Relaxed surfaces of LaRuIrSi2 (I-4m2)

Miller indices refer to the conventional cell with roughly a = 4.2 Å, c = 10.1 Å. A slab's termination, or an adsorbate's site, needn't be the most stable one. Unless it was free, the lattice is the bulk crystal's, which may come from another functional.

A (001) slab (6 Ir, 6 La, 6 Ru and 12 Si atoms), relaxed in r2SCAN:
30
Lattice="5.9144 0 0 0 5.9144 0 0 0 30.867" pbc="T T F"
La 0 0 8.143
Si 2.957 0 9.206
Si 0 2.957 9.212
Ru 1.499 1.499 10.359
Ir 4.421 1.494 10.385
Ir 1.493 4.421 10.385
Ru 4.415 4.415 10.359
Si 0 0 11.505
Si 2.957 2.957 11.574
La 2.957 0 12.892
La 0 2.957 12.913
Si 0 0 14.274
Si 2.957 2.957 14.257
Ir 1.482 1.479 15.434
Ru 4.432 1.479 15.434
Ru 1.483 4.436 15.434
Ir 4.432 4.436 15.434
Si 2.957 0 16.61
Si 0 2.957 16.593
La 0 0 17.954
La 2.957 2.957 17.975
Si 2.957 0 19.293
Si 0 2.957 19.362
Ru 1.499 1.458 20.508
Ir 4.421 1.463 20.482
Ir 1.493 4.451 20.482
Ru 4.415 4.457 20.508
Si 0 0 21.655
Si 2.957 2.957 21.661
La 0 2.957 22.724

A (001) slab (3 Ir, 3 La, 3 Ru and 6 Si atoms), relaxed in r2SCAN with the first 5 atoms held:
15
Lattice="4.1821 0 0 0 4.1821 0 0 0 29.4947" pbc="T T F"
Si 2.091 2.091 12.896
Ir 2.091 0 14.061
Ru 0 2.091 14.061
Si 0 0 15.227
La 2.091 2.091 16.599
Si 0 0 7.977
Ru 2.091 0 9.043
Ir 0 2.091 9.059
Si 2.091 2.091 10.159
La 0 0 11.499
Si 0 0 17.933
Ru 2.091 0 19.127
Ir 0 2.091 19.128
Si 2.091 2.091 20.345
La 0 0 21.446
